Relaxed structures: Ni(001) on NaF(001) (rock salt structure)

The metal film is strained to fit the substrate, and the learned potential PET-MAD placed it. DFT then relaxed the substrate's upper half and the film's two nearest planes, with the rest of the film rigid.

The substrate's slab alone (20 F and 20 Na atoms), relaxed in r2SCAN+rVV10:
40
Lattice="3.2319 6.4639 0 -6.4639 3.2319 0 0 0 25.9357" pbc="T T F"
F -1.614 1.613 5.5
Na -3.231 3.228 5.533
Na 0.001 3.228 5.533
F -4.846 4.845 5.5
F -1.614 4.845 5.5
F 1.618 4.845 5.5
Na -3.231 6.46 5.533
Na 0.001 6.46 5.533
F -1.614 8.077 5.5
Na -3.231 9.692 5.533
F 0 0 7.819
Na -1.616 1.616 7.819
F -3.232 3.232 7.819
F 0 3.232 7.819
Na -4.848 4.848 7.819
Na -1.616 4.848 7.819
Na 1.616 4.848 7.819
F -3.232 6.464 7.819
F 0 6.464 7.819
Na -1.616 8.08 7.819
Na 0 0 10.105
F -1.616 1.616 10.105
Na -3.232 3.232 10.105
Na 0 3.232 10.105
F -4.848 4.848 10.105
F -1.616 4.848 10.105
F 1.616 4.848 10.105
Na -3.232 6.464 10.105
Na 0 6.464 10.105
F -1.616 8.08 10.105
F 0 0.001 12.426
Na -1.616 1.617 12.388
F -3.232 3.233 12.426
F 0 3.233 12.426
Na -4.848 4.849 12.388
Na -1.616 4.849 12.388
Na 1.616 4.849 12.388
F -3.232 6.465 12.426
F 0 6.465 12.426
Na -1.616 8.081 12.388

The strained film alone (36 Ni atoms), relaxed in r2SCAN+rVV10:
36
Lattice="3.2319 6.4639 0 -6.4639 3.2319 0 0 0 25.9357" pbc="T T F"
Ni -0.399 1.579 14.643
Ni -2.554 2.657 14.643
Ni -4.709 3.734 14.643
Ni 0.678 3.734 14.643
Ni -1.477 4.811 14.643
Ni -3.631 5.889 14.643
Ni 1.755 5.888 14.643
Ni -0.399 6.966 14.643
Ni -2.554 8.043 14.643
Ni -2.015 1.041 16.355
Ni -4.17 2.118 16.355
Ni -6.325 3.195 16.355
Ni -0.938 3.195 16.355
Ni -3.093 4.273 16.355
Ni -5.247 5.35 16.355
Ni 0.139 5.35 16.355
Ni -2.015 6.427 16.355
Ni -4.17 7.504 16.355
Ni -0.4 1.579 18.15
Ni -2.555 2.656 18.15
Ni -4.709 3.733 18.15
Ni 0.677 3.733 18.15
Ni -1.477 4.81 18.15
Ni -3.632 5.888 18.15
Ni 1.755 5.888 18.15
Ni -0.4 6.965 18.15
Ni -2.555 8.042 18.15
Ni -2.016 1.04 19.883
Ni -4.171 2.117 19.883
Ni -6.325 3.195 19.883
Ni -0.939 3.195 19.883
Ni -3.093 4.272 19.883
Ni -5.248 5.349 19.883
Ni 0.139 5.349 19.883
Ni -2.016 6.426 19.883
Ni -4.171 7.504 19.883
